Relaxed surfaces of Li3Al2Zn4GaSi10S10 (C2/m)

Miller indices refer to the conventional cell with roughly a = 100.4 Å, b = 3.8 Å, c = 6.3 Å, beta = 94.2°. A slab's termination, or an adsorbate's site, needn't be the most stable one. Unless it was free, the lattice is the bulk crystal's, which may come from another functional.

A (100) slab (4 Al, 2 Ga, 6 Li, 20 S, 20 Si and 8 Zn atoms), relaxed in r2SCAN+rVV10:
60
Lattice="3.7791 0 0 0 6.2796 0 0 0 61.8538" pbc="T T F"
S 0 4.914 7.122
Li 0 0.991 7.286
S 1.89 1.955 8.219
Al 1.89 4.19 8.15
Zn 1.89 1.131 10.342
S 1.89 5.021 10.32
Zn 0 4.191 11.432
S 0 1.86 11.511
S 0 4.998 13.6
Zn 0 1.045 13.678
S 1.89 1.886 14.793
Zn 1.89 4.283 14.78
Al 1.89 1.024 16.938
S 1.89 5.088 16.897
S 0 1.822 17.953
Li 0 4.258 18.049
Li 0 1.139 20.342
S 0 4.99 20.339
S 1.89 2.051 21.592
Ga 1.89 4.4 21.553
Si 1.89 1.423 23.678
Si 1.89 5.351 23.738
Si 0 2.231 24.797
Si 0 4.582 24.86
Si 0 1.424 27.015
Si 0 5.354 27.061
Si 1.89 2.214 28.145
Si 1.89 4.565 28.171
Si 1.89 1.42 30.362
Si 1.89 5.349 30.372
Si 0 2.208 31.492
Si 0 4.559 31.482
Si 0 1.414 33.708
Si 0 5.343 33.683
Si 1.89 2.204 34.839
Si 1.89 4.553 34.792
Si 1.89 5.325 36.994
Si 1.89 1.397 37.057
Si 0 4.557 38.116
Si 0 2.205 38.175
S 0 1.577 40.261
Ga 0 5.508 40.3
Li 1.89 2.489 41.512
S 1.89 4.918 41.514
Li 1.89 5.649 43.805
S 1.89 1.806 43.9
Al 0 2.604 44.916
S 0 4.819 44.957
S 0 1.742 47.061
Zn 0 5.624 47.074
Zn 1.89 2.583 48.176
S 1.89 4.909 48.254
S 1.89 1.768 50.343
Zn 1.89 5.717 50.422
Zn 0 2.497 51.512
S 0 4.887 51.534
S 0 1.673 53.635
Al 0 5.718 53.704
Li 1.89 2.637 54.568
S 1.89 4.994 54.732

A (40-1) slab (8 Al, 4 Ga, 12 Li, 40 S, 40 Si and 16 Zn atoms), relaxed in r2SCAN+rVV10 with the first 58 atoms held:
120
Lattice="3.7791 0 0 1.8895 50.8762 0 0 0 28.4944" pbc="T T F"
S 1.89 5.243 11.29
S 1.89 41.523 11.348
Si 1.89 21.046 11.405
Si 1.89 25.549 11.399
Zn 1.89 7.472 11.725
Al 1.89 0.671 11.951
Si 3.779 22.286 11.965
Si 3.779 35.813 11.962
S 3.779 37.977 12.214
Li 3.779 4.231 12.274
S 3.779 17.763 12.359
Si 1.89 32.528 12.55
Zn 1.89 48.345 12.531
S 3.779 1.783 12.568
Ga 1.89 19.062 12.725
S 1.89 14.358 12.865
Si 1.89 34.853 12.954
Si 3.779 29.232 13.135
Zn 3.779 45.072 13.212
S 3.779 49.583 13.165
S 3.779 11.132 13.534
Li 3.779 15.636 13.479
Si 3.779 31.554 13.527
Si 1.89 25.937 13.718
S 1.89 46.358 13.71
Li 1.89 41.854 13.765
Zn 1.89 12.418 14.032
S 1.89 7.907 14.08
Si 1.89 28.258 14.11
Si 3.779 22.637 14.291
S 3.779 43.133 14.38
Ga 3.779 38.428 14.519
S 3.779 4.831 14.676
Zn 3.779 9.146 14.713
Si 3.779 24.962 14.694
S 1.89 39.727 14.885
Li 3.779 2.383 14.97
S 1.89 19.513 15.03
Al 1.89 5.943 15.293
Si 1.89 21.677 15.282
Si 1.89 35.205 15.279
Zn 3.779 50.019 15.519
Si 3.779 31.941 15.845
Si 3.779 36.445 15.839
S 3.779 15.967 15.896
S 1.89 1.371 15.954
Zn 1.89 46.702 16.013
Li 3.779 18.44 16.149
S 1.89 12.843 16.391
Si 1.89 28.68 16.422
Si 1.89 33.173 16.427
S 1.89 48.979 16.432
Al 3.779 43.486 16.566
Al 1.89 15.107 16.86
S 3.779 9.614 16.994
Si 3.779 25.42 16.999
Si 3.779 29.913 17.004
S 3.779 45.75 17.036
S 1.89 45.493 7.431
Zn 3.779 44.271 7.572
S 1.89 6.916 7.908
Li 1.89 40.804 8.169
S 3.779 42.115 8.21
S 3.779 3.831 8.415
Si 1.89 33.982 8.721
S 1.89 38.541 8.731
Zn 3.779 7.655 8.895
Al 1.89 4.928 9.049
Ga 3.779 37.217 8.951
Li 3.779 1.751 9.426
S 3.779 14.75 9.65
S 1.89 0.371 9.734
Si 3.779 34.996 9.71
Zn 1.89 45.553 9.728
Zn 3.779 49.041 9.836
Si 1.89 27.44 9.986
S 1.89 11.7 10.162
Li 3.779 16.954 10.227
Si 3.779 30.775 10.242
Si 1.89 32.117 10.184
S 1.89 47.88 10.213
Al 3.779 42.42 10.44
Al 1.89 13.903 10.646
Si 3.779 28.549 10.79
S 3.779 44.689 10.812
S 3.779 8.566 10.953
Si 3.779 24.351 11.093
Zn 3.779 10.939 11.174
Li 1.89 39.053 11.234
Zn 1.89 8.457 17.39
Li 1.89 40.247 17.379
S 1.89 6.257 17.509
Zn 3.779 11.953 17.467
S 1.89 42.636 17.484
Si 1.89 22.178 17.584
Si 1.89 26.658 17.607
Li 3.779 4.894 17.86
Si 3.779 37.245 18.149
Al 1.89 1.706 18.194
Si 3.779 23.414 18.202
Si 1.89 35.965 18.546
S 3.779 39.255 18.484
Zn 1.89 49.87 18.488
S 3.779 18.877 18.578
S 3.779 2.813 18.814
Si 1.89 33.645 18.758
Ga 1.89 20.213 18.917
S 1.89 15.37 19.085
Si 3.779 30.694 19.344
Li 3.779 16.717 19.395
S 3.779 50.655 19.428
Zn 1.89 13.2 19.665
Si 1.89 29.408 19.697
S 3.779 11.97 19.762
Si 1.89 27.095 19.949
Si 3.779 32.957 19.998
Si 3.779 24.19 20.535
Si 1.89 22.919 20.852
S 1.89 20.874 21.151
Si 3.779 26.443 21.209

A (15 1 0) slab (16 Al, 8 Ga, 24 Li, 80 S, 80 Si and 32 Zn atoms), relaxed in r2SCAN+rVV10:
240
Lattice="6.2796 0 0 -2.6516 57.5496 0 0 0 25.223" pbc="T T F"
Si 4.629 9.512 6.669
Si 2.186 5.706 6.848
Si 4.586 1.788 6.873
S 4.851 17.3 6.897
S 5.006 13.335 6.97
S 5.01 21.047 6.96
S 4.91 24.819 7.001
S -1.311 28.5 7.04
S -0.723 32.611 6.993
Si -0.467 51.654 7.033
Si 1.942 55.533 6.961
Li 2.657 28.544 7.12
S -0.906 36.374 7.065
S -0.825 40.165 7.144
Li 2.716 13.345 7.153
S -0.59 47.937 7.246
S -0.901 43.86 7.251
Li 1.378 43.892 7.35
Si 4.342 5.666 7.445
Si 2.441 1.854 7.48
Si 2.539 9.527 7.467
Zn 2.908 21.03 7.605
Si 1.683 51.71 7.641
Si -0.207 55.518 7.559
Zn 2.777 24.875 7.66
Zn 1.2 36.35 7.693
Al 2.917 17.187 7.782
Zn 1.316 40.191 7.771
Si 5.315 7.686 7.949
S 1.569 11.344 7.942
Ga 5.404 11.401 7.933
Al 1.221 32.513 7.859
Ga 1.553 47.838 7.892
Si 5.346 3.668 8.031
Si 1.404 3.85 8.039
Si 1.381 7.585 8.006
Li -0.685 15.268 8.073
Zn -0.702 19.134 8.074
Zn -0.627 22.951 8.085
Al -0.653 26.718 8.079
S 1.616 26.7 8.101
Li -1.385 30.529 8.147
Si -1.302 57.471 8.143
Si 2.629 57.463 8.091
S 1.768 19.084 8.199
S 1.748 22.872 8.19
Zn -1.46 34.448 8.163
Zn -1.553 38.276 8.198
S 2.46 42.013 8.231
Al -1.555 42.051 8.242
Si -1.231 53.539 8.195
Si 2.708 53.702 8.187
S 2.352 34.414 8.281
S 2.353 38.19 8.281
Li -1.474 45.818 8.33
Si -1.157 49.783 8.266
Si 2.77 49.804 8.331
S 1.789 15.397 8.362
S 2.357 30.747 8.464
S 2.345 45.852 8.467
Si 2.209 7.636 10.231
Si 4.562 7.584 10.192
Si 4.553 3.739 10.258
Si 2.203 3.786 10.281
Li 2.497 11.48 10.266
S 4.924 11.467 10.256
S 4.797 15.47 10.349
S 4.904 26.603 10.287
Li 2.43 26.793 10.349
Si 1.9 57.479 10.331
S 4.911 19.183 10.353
Zn 2.487 23.002 10.438
S 4.873 22.962 10.352
S -0.664 30.753 10.443
S -0.793 34.489 10.444
Si -0.437 53.648 10.431
Si 1.914 53.66 10.43
Si -0.45 57.494 10.382
Al 2.595 15.325 10.509
Zn 2.583 19.142 10.47
Zn 1.535 34.448 10.55
S -0.768 38.288 10.467
Zn 1.62 38.305 10.527
S -0.821 41.957 10.456
Li 1.614 42.084 10.473
Si -0.422 49.79 10.505
Al 1.542 30.643 10.595
S -0.603 46.088 10.639
Si 1.935 49.835 10.567
Ga 1.735 45.986 10.739
Si 5.329 5.674 11.304
S 1.576 9.44 11.285
Ga 5.502 9.506 11.265
Si 1.402 1.896 11.434
Si 5.327 1.854 11.416
Si 1.402 5.73 11.353
Li 5.611 13.45 11.399
Zn -0.583 21.082 11.419
Al -0.571 24.847 11.405
S 1.734 17.236 11.508
Zn -0.659 17.25 11.464
S 1.749 21.026 11.467
S 1.653 24.828 11.472
Li 4.846 28.726 11.49
Zn 4.778 32.545 11.54
S 2.364 36.328 11.549
Zn -1.584 36.391 11.508
Al -1.616 40.169 11.529
Si -1.237 55.583 11.505
Si 2.689 55.603 11.501
S 1.782 13.526 11.554
S 2.388 32.555 11.602
S 2.441 40.116 11.579
Li -1.487 44.016 11.643
Si -1.213 51.741 11.571
Si 2.714 51.788 11.596
S 2.363 28.881 11.69
S 2.349 44.02 11.712
Si -1.224 47.902 11.662
Si 2.701 47.937 11.712
Si 4.555 5.742 13.511
S 4.907 9.66 13.511
S 4.893 24.798 13.533
Si 4.542 1.891 13.627
Si 2.201 5.778 13.561
Li 2.463 9.664 13.58
S 4.815 13.563 13.644
S 4.868 21.125 13.621
Si 2.189 1.938 13.652
Al 2.593 13.511 13.694
Zn 2.561 17.288 13.715
S 4.892 17.352 13.674
Zn 2.478 21.134 13.684
Li 2.41 24.954 13.733
S -0.757 36.443 13.715
S -0.805 40.153 13.669
Si -0.438 55.646 13.718
Si 1.916 55.626 13.722
Al 1.548 28.833 13.818
S -0.676 28.851 13.751
Zn 1.559 32.597 13.804
S -0.773 32.654 13.756
Zn 1.636 36.429 13.759
Li 1.645 40.23 13.824
Si -0.425 51.784 13.789
Si 1.929 51.826 13.807
S -0.599 44.24 13.938
Si -0.426 47.949 13.87
Si 1.927 48.005 13.919
Ga 1.754 44.173 13.958
Ga 5.521 7.693 14.484
S 1.579 7.591 14.584
Al -0.566 23.036 14.628
Si 5.321 3.844 14.656
Si 1.398 3.889 14.718
Li 5.642 11.596 14.75
Zn -0.644 15.375 14.696
Zn -0.559 19.231 14.673
Al -1.618 38.354 14.714
Si 1.413 0.031 14.792
Si 5.342 0.019 14.793
S 1.798 11.723 14.767
S 1.744 15.391 14.756
S 1.77 19.191 14.779
S 1.64 22.926 14.78
Zn 4.769 30.677 14.785
Zn 4.673 34.537 14.753
Si -1.225 53.735 14.841
Li 4.826 26.886 14.874
S 2.352 27.077 14.936
S 2.383 30.717 14.871
S 2.345 34.496 14.871
S 2.459 38.209 14.874
Si -1.226 49.893 14.942
Si 2.704 53.751 14.892
Li -1.521 42.199 14.957
S 2.332 42.212 14.967
Si -1.233 46.043 14.992
Si 2.693 46.096 15.031
Si 2.703 49.941 14.965
S 4.911 7.828 16.756
S 4.899 22.933 16.759
Si 4.486 3.876 16.892
Li 2.451 7.861 16.893
S 4.903 15.49 16.942
S 4.904 19.265 16.942
S -0.813 38.283 16.861
Si 2.208 0.14 17.028
Si 2.133 3.896 16.957
Al 2.531 11.628 16.981
S 4.796 11.667 16.992
Zn 2.53 15.403 17.025
S -0.772 30.808 17.033
S -0.792 34.595 17.024
Si 1.896 57.527 17.036
Zn 2.437 19.231 17.06
Li 2.362 23.15 17.077
S -0.64 26.98 17.122
Al 1.629 26.961 17.144
Zn 1.603 30.728 17.138
Zn 1.678 34.545 17.149
Si -0.373 53.758 17.08
Si 1.975 53.766 17.132
Li 1.662 38.412 17.15
Si -0.405 46.095 17.217
Si -0.427 49.829 17.184
Si 1.91 50.012 17.192
Ga 5.703 5.841 17.331
S -0.593 42.336 17.281
Ga 1.852 42.279 17.29
Si 1.941 45.993 17.274
Al -0.244 21.167 17.364
Al 4.339 36.493 17.441
Zn -0.339 13.488 17.452
Zn -0.223 17.329 17.53
Si 5.572 1.969 17.582
Zn 4.479 28.804 17.563
Zn 4.348 32.65 17.618
Si -1.464 51.826 17.743
Si -1.469 55.712 17.664
Si -1.563 44.152 17.756
Si 2.914 48.013 17.778
Li -0.402 9.788 17.873
S 1.567 5.743 17.977
S 1.877 9.82 17.972
S 1.801 13.515 18.079
Li 4.599 25.135 18.103
Li -1.74 40.335 18.07
Si 1.443 2.025 18.19
S 1.882 17.305 18.158
S 1.7 21.069 18.23
S 2.287 25.18 18.183
S 2.346 28.86 18.222
S 2.246 32.633 18.263
S 2.405 36.38 18.326
S 2.25 40.345 18.253
Si 2.67 51.891 18.35
Si 2.662 55.696 18.262
Si -1.21 47.974 18.375
Si 2.627 44.167 18.554

A (31-1) slab (16 Al, 8 Ga, 24 Li, 80 S, 80 Si and 32 Zn atoms), relaxed in r2SCAN+rVV10:
240
Lattice="7.329 0 0 -1.2976 50.1751 0 0 0 27.0647" pbc="T T F"
S 1.819 11.03 6.815
S 5.315 37.19 7.238
Si 1.277 21.511 7.259
S 5.551 43.607 7.338
Li -0.862 35.144 7.382
S 2.206 45.199 7.434
Si 4.578 18.523 7.489
Si 1.647 28.199 7.496
Si 5.038 25.243 7.792
Ga 2.608 32.762 7.79
Si 3.396 20.506 7.967
Zn 3.883 42.181 8.05
S 4.352 1.553 8.084
Si 5.614 31.318 8.117
S 4.799 33.459 8.057
Zn -0.431 41.992 8.136
Li 3.155 36.568 8.247
S 0.667 1.283 8.251
S 0.291 7.422 8.274
Li 0.364 12.052 8.278
Si 3.738 27.167 8.259
S 1.433 34.719 8.309
Li -0.637 49.04 8.295
Al 2.892 10.33 8.442
Si 1.426 23.557 8.386
S 3.97 8.356 8.48
Si 1.979 30.473 8.459
Al 2.927 46.88 8.504
Si 0.956 16.775 8.654
Si 6.7 18.464 8.792
S 1.701 41.785 8.818
S 0.411 14.685 8.863
S 4.147 15.105 8.918
Si 3.326 17.111 8.909
S 5.279 40.513 8.888
Zn 7.152 5.488 8.963
S 5.033 47.257 8.983
Zn 2.518 2.436 9.053
Si -0.184 25.132 9.1
Al 5.772 38.127 9.117
Si 3.558 24.062 9.216
Zn 5.609 44.971 9.222
Al 6.142 1.779 9.323
Si 0.531 20.5 9.284
Zn 2.06 44.032 9.397
S 1.406 48.241 9.444
Zn 2.257 7.271 9.538
Si 4.276 21.861 9.544
Si 0.904 27.212 9.593
Si 0.151 31.445 9.604
Zn 5.956 8.464 9.675
Si 3.981 30.576 9.66
S 2.817 4.833 9.843
Li 3.717 0.152 9.911
S 0.535 38.271 9.938
Li 2.441 13.96 10.127
Si 4.497 28.367 10.062
S 6.726 10.55 10.163
S 6.569 3.844 10.253
Ga 0.904 33.594 10.331
Li 4.765 34.689 10.3
S 2.866 11.461 10.401
Ga 5.92 15.214 10.386
S 4.146 37.239 10.443
Si 2.541 20.419 10.583
S 4.109 43.782 10.624
S 0.3 44.969 10.638
Si 6.311 21.629 10.67
Zn 1.156 40.264 10.732
Si 6.852 17.312 10.934
Si 3.236 18.226 10.998
Si 6.592 28.13 11.046
Zn 4.877 41.509 10.967
Si -0.283 23.822 11.135
Si 2.739 27.138 11.1
Zn 4.701 4.994 11.213
Li 4.643 48.193 11.212
S 5.701 0.601 11.34
Al 1.022 47.023 11.331
S 2.235 1.632 11.427
Zn 1.4 3.835 11.389
Si 3.38 24.93 11.372
Al 1.194 10.391 11.475
S 2.958 33.653 11.522
Li 5.012 11.504 11.567
Si -0.136 30.313 11.615
S 5.565 7.08 11.66
S 1.911 8.165 11.725
Si 3.567 31.562 11.705
S -0.525 34.838 11.666
Li 0.174 37.116 12.043
S 5.574 13.749 12.13
S 3.167 40.378 12.057
S -0.424 41.488 12.082
Si 1.557 17.103 12.166
Si 5.225 18.361 12.23
S 2.091 14.984 12.284
Al 3.913 38.184 12.427
S 2.972 46.966 12.412
Si 1.687 23.748 12.455
Si 5.416 24.802 12.53
Zn 0.15 43.637 12.541
S -0.61 48.039 12.531
Li 0.521 0.351 12.568
Al 4.114 1.606 12.648
Zn 3.745 44.813 12.648
Si 5.934 20.514 12.718
Si 2.306 21.498 12.701
Si 1.886 30.366 12.811
Zn 0.219 7.083 12.907
Si 5.558 31.379 12.924
Zn 3.943 8.191 12.983
Si 6.22 26.932 13.042
S 4.673 3.733 13.217
Si 2.502 28.137 13.207
S 1.003 4.9 13.334
Li 0.337 13.713 13.389
S 0.946 11.25 13.535
Ga 4.091 14.919 13.531
Ga 6.389 33.522 13.534
S 2.206 37.191 13.53
S 5.852 38.191 13.511
S 4.628 10.25 13.554
Li 2.814 34.728 13.675
S 2.149 43.541 13.731
S 5.808 44.708 13.848
Si 0.65 20.303 13.858
Si 4.261 21.509 14.023
Si 4.923 17.062 14.141
Zn -0.791 40.249 14.082
Zn 2.933 41.358 14.158
Si 1.266 18.075 14.253
Si 4.547 27.926 14.347
Zn 6.735 3.628 14.417
Si 0.846 26.942 14.364
Al -0.962 46.835 14.416
S 3.762 0.402 14.533
Zn 3.001 4.804 14.524
Si 5.064 23.639 14.535
Li 2.631 48.09 14.497
Al 6.568 10.257 14.638
Si 1.465 24.692 14.61
S 0.18 1.475 14.652
Si 5.255 30.079 14.835
S 1.061 33.457 14.781
Si 1.595 31.337 14.899
S 4.907 34.692 14.935
S 3.576 6.953 14.983
S -0.015 8.063 15.008
Li 2.978 11.325 15.022
S 1.241 40.276 15.34
S 3.677 13.602 15.399
Si -0.416 16.879 15.36
Si 3.288 18.127 15.45
S 4.916 41.361 15.405
S 0.194 14.788 15.543
Li 5.469 36.937 15.498
Al 1.958 38.049 15.59
S 0.917 46.809 15.638
Al 2.129 1.417 15.733
Si -0.228 23.511 15.693
Zn 1.752 44.606 15.676
S 4.78 47.84 15.725
Li 5.838 0.247 15.853
Si 3.435 24.618 15.93
Zn 5.78 43.447 15.852
Si 3.888 20.311 16.019
Si 0.413 21.303 15.964
Zn 5.604 6.932 16.098
Si -0.084 30.214 16.067
Si 3.629 31.129 16.131
Zn 1.996 8.177 16.332
S 2.852 3.471 16.427
S 6.372 4.659 16.44
Si 4.17 26.812 16.395
Si 0.611 28.021 16.482
S 6.335 11.202 16.622
Ga 2.247 14.847 16.734
Ga 4.561 33.226 16.679
S 0.286 36.98 16.664
Li 5.716 13.752 16.765
S 3.912 44.597 16.812
Li 0.711 34.48 16.938
S 3.755 37.89 16.902
Si 5.984 20.074 17.002
S 2.617 10.17 17.127
S 0.334 43.607 17.222
Li -0.565 48.289 17.154
Si 6.5 17.865 17.404
Zn 4.524 39.976 17.39
Si 3.001 16.995 17.461
Si 2.248 21.229 17.472
Si 6.205 26.579 17.521
Zn 0.895 41.169 17.527
S 1.745 0.199 17.621
Zn 1.091 4.409 17.668
Al 4.339 46.662 17.741
Zn 4.872 3.47 17.843
Si -0.406 24.379 17.849
Si 2.621 27.941 17.781
Al 4.708 10.313 17.948
Si 3.336 23.308 17.965
Zn 0.633 46.004 18.012
S 5.448 1.184 18.082
S 6.334 33.336 18.147
Zn 3.329 42.953 18.102
S 1.451 6.656 18.246
S 5.202 7.927 18.176
Si -0.174 31.329 18.156
S 2.74 33.756 18.202
Si 3.781 29.976 18.273
Si 2.196 31.665 18.411
Al 0.225 1.561 18.561
Si 1.173 17.968 18.606
Al 0.26 38.111 18.622
S -0.819 40.085 18.585
Si 1.726 24.883 18.679
Li -0.003 11.873 18.818
S 1.719 13.722 18.756
Si 6.743 21.274 18.806
Li 2.788 36.389 18.787
S 2.861 41.018 18.791
S 2.484 47.157 18.814
Li 2.491 49.576 18.77
Zn 3.582 6.449 18.928
Si 4.867 17.123 18.948
Zn 6.598 6.26 19.015
S 5.682 14.982 19.008
S -1.2 46.888 18.981
Si -0.245 27.935 19.098
Ga 0.544 15.679 19.275
Si 5.443 23.198 19.273
S 0.945 3.242 19.631
Si 1.505 20.241 19.568
Si 5.902 29.918 19.576
S 4.93 4.834 19.726
Li 4.014 13.297 19.683
S 5.166 11.251 19.827
Si 1.875 26.929 19.805
S 1.332 37.41 20.25

A (10-1) slab (16 Al, 8 Ga, 24 Li, 80 S, 80 Si and 32 Zn atoms), relaxed in r2SCAN+rVV10 with the first 122 atoms held:
240
Lattice="3.7791 0 0 0 100.177 0 0 0 30.7089" pbc="T T F"
Al 0 61.115 11.304
Al 0 39 13.129
Li 1.89 35.593 13.211
Zn 1.89 42.264 13.181
Li 0 87.974 13.214
Zn 0 94.58 13.203
Al 1.89 97.835 13.226
Si 0 18.872 13.312
Zn 0 45.614 13.309
Si 0 67.9 13.321
Si 1.89 71.224 13.35
Ga 1.89 84.467 13.321
Zn 1.89 91.238 13.266
S 1.89 2.273 13.423
Si 1.89 22.221 13.36
Si 0 25.567 13.397
Si 1.89 28.914 13.433
Li 1.89 48.9 13.37
Si 0 74.535 13.386
Si 1.89 77.847 13.423
S 1.89 15.665 13.461
Si 0 32.251 13.463
S 1.89 51.361 13.534
S 0 54.494 13.518
S 0 61.058 13.518
Si 0 81.158 13.471
S 0 5.573 13.558
S 1.89 8.858 13.563
S 1.89 57.764 13.578
S 0 12.02 13.655
S 1.89 64.498 13.651
S 1.89 37.976 13.917
S 0 85.676 13.921
S 0 41.138 14.009
S 1.89 44.423 14.014
S 0 92.41 13.994
S 0 98.813 14.038
Si 1.89 17.745 14.109
Si 0 21.083 14.14
S 0 34.331 14.111
S 0 47.723 14.149
Si 1.89 69.015 14.101
Si 0 72.327 14.15
S 1.89 89.116 14.055
S 1.89 95.68 14.055
Li 0 1.096 14.202
Si 1.89 24.43 14.175
Si 0 27.776 14.212
Si 1.89 75.639 14.186
Si 0 78.95 14.223
Zn 1.89 4.383 14.263
Si 1.89 31.124 14.26
Al 0 52.339 14.346
Zn 0 58.935 14.306
Ga 0 65.707 14.251
Si 1.89 82.273 14.251
Zn 0 7.733 14.391
Al 1.89 10.996 14.443
Li 0 14.403 14.361
Zn 1.89 55.594 14.369
Li 1.89 62.2 14.358
Zn 1.89 44.461 16.342
Al 1.89 89.058 16.268
Zn 0 92.322 16.321
Li 1.89 37.854 16.354
Zn 0 41.119 16.406
Al 0 47.715 16.366
Li 0 85.651 16.35
Zn 1.89 95.672 16.449
Si 1.89 17.781 16.461
Si 0 21.105 16.489
Si 1.89 24.416 16.525
Ga 0 34.348 16.46
Si 1.89 68.93 16.452
Si 0 72.279 16.5
Si 1.89 75.625 16.537
Li 0 98.958 16.51
Si 0 27.728 16.562
Si 1.89 31.039 16.61
S 0 52.331 16.563
S 0 65.723 16.6
Si 0 78.972 16.572
Si 1.89 82.309 16.603
S 0 1.242 16.674
S 1.89 4.375 16.657
S 0 7.645 16.718
S 1.89 10.939 16.657
S 1.89 55.631 16.698
S 0 58.916 16.702
S 0 14.379 16.791
S 1.89 62.078 16.795
S 1.89 35.557 17.061
S 1.89 42.29 17.133
S 0 88.034 17.057
S 1.89 91.196 17.149
Si 0 18.896 17.241
S 0 38.997 17.194
S 0 45.561 17.194
S 1.89 48.694 17.178
Si 0 67.803 17.249
S 0 94.481 17.154
Si 1.89 22.208 17.289
Si 0 25.52 17.326
Li 1.89 51.154 17.342
Si 1.89 71.14 17.279
Si 0 74.487 17.315
S 1.89 84.389 17.251
S 1.89 97.781 17.289
Zn 1.89 8.816 17.446
Ga 1.89 15.588 17.391
Si 1.89 28.831 17.362
Si 0 32.154 17.39
Zn 0 54.441 17.402
Si 1.89 77.834 17.352
Si 0 81.182 17.4
Al 1.89 2.22 17.486
Zn 0 5.474 17.509
Li 0 12.081 17.498
Zn 1.89 57.791 17.531
Li 1.89 64.461 17.501
Al 0 61.054 17.583
Al 0 38.939 19.408
S 1.89 51.538 7.174
S 0 54.685 7.24
S 1.89 8.825 7.277
S 0 11.984 7.264
Zn 0 45.63 7.583
S 1.89 44.385 7.666
Li 1.89 49.271 7.756
S 0 47.855 7.857
Al 0 52.513 7.98
Al 1.89 10.968 8.076
Zn 0 8.258 8.39
Li 0 14.015 8.381
Zn 1.89 55.221 8.355
Si 1.89 17.78 9.846
Si 1.89 24.415 9.873
Si 1.89 31.019 9.933
Zn 1.89 44.67 9.936
Al 0 47.847 10.089
S 0 52.452 10.242
S 1.89 4.416 10.331
S 1.89 10.976 10.33
S 0 1.299 10.388
S 0 59.04 10.399
Li 1.89 37.795 10.467
S 1.89 55.777 10.541
S 1.89 62.127 10.467
S 0 7.648 10.557
S 0 14.413 10.637
Zn 0 41.256 10.65
Ga 0 34.134 10.706
S 1.89 35.49 10.701
Si 0 20.989 10.788
Si 0 27.585 10.839
S 1.89 42.445 10.815
S 1.89 48.855 10.839
Zn 1.89 95.548 10.815
Li 0 99.202 10.805
Si 0 18.693 10.878
S 0 39.052 10.87
S 0 45.676 10.882
S 0 94.299 10.9
Si 1.89 22.319 10.956
Si 0 25.295 10.962
Si 1.89 28.917 11.036
Li 1.89 51.343 11.037
S 1.89 97.784 10.999
Zn 1.89 8.856 11.141
Ga 1.89 15.75 11.072
Si 0 31.823 11.104
Zn 0 54.552 11.107
Al 1.89 2.313 11.163
Zn 0 5.344 11.188
Li 0 12.09 11.18
Zn 1.89 58.061 11.207
Li 1.89 64.19 11.393
Zn 1.89 41.663 19.309
Zn 0 94.69 19.542
Li 1.89 35.603 19.6
Si 0 67.885 19.605
Si 1.89 71.195 19.64
Ga 1.89 84.421 19.643
Li 0 87.941 19.607
Zn 1.89 91.193 19.592
Al 1.89 97.739 19.551
S 1.89 2.282 19.712
S 1.89 15.844 19.717
Si 0 19.225 19.684
Si 1.89 22.197 19.675
Si 1.89 28.856 19.741
Si 0 74.48 19.695
Si 1.89 77.783 19.708
S 0 5.766 19.806
Si 1.89 17.911 19.766
Si 0 25.85 19.772
Si 0 32.511 19.808
S 1.89 57.42 19.824
S 0 60.893 19.818
Si 0 81.079 19.763
Zn 1.89 4.516 19.903
Si 1.89 24.516 19.871
Zn 0 58.646 19.946
Li 0 0.864 19.964
Si 1.89 31.178 19.96
S 1.89 64.457 19.981
S 1.89 37.955 20.173
S 0 85.601 20.207
S 0 92.405 20.155
S 0 41.063 20.342
Li 1.89 62.163 20.345
S 1.89 89.07 20.34
S 0 98.763 20.315
Si 1.89 68.993 20.434
S 1.89 95.641 20.377
S 0 34.428 20.506
Si 0 72.281 20.467
Si 1.89 75.589 20.539
Si 0 78.876 20.515
Ga 0 65.707 20.554
Si 1.89 82.192 20.574
Si 0 21.31 20.786
Si 0 27.953 20.841
Zn 0 91.756 22.33
Al 1.89 89.021 22.62
Li 0 85.7 22.742
Si 0 72.304 22.844
S 0 65.96 22.875
Si 1.89 69.33 22.874
Si 0 78.965 22.882
Si 0 68.022 22.963
Si 1.89 75.955 22.976
Si 1.89 82.616 22.989
Si 0 74.629 23.058
Si 0 81.295 23.101
S 0 88.032 23.374
S 1.89 91.189 23.412
S 1.89 84.54 23.658
Si 1.89 71.421 23.95
Si 1.89 78.082 23.984
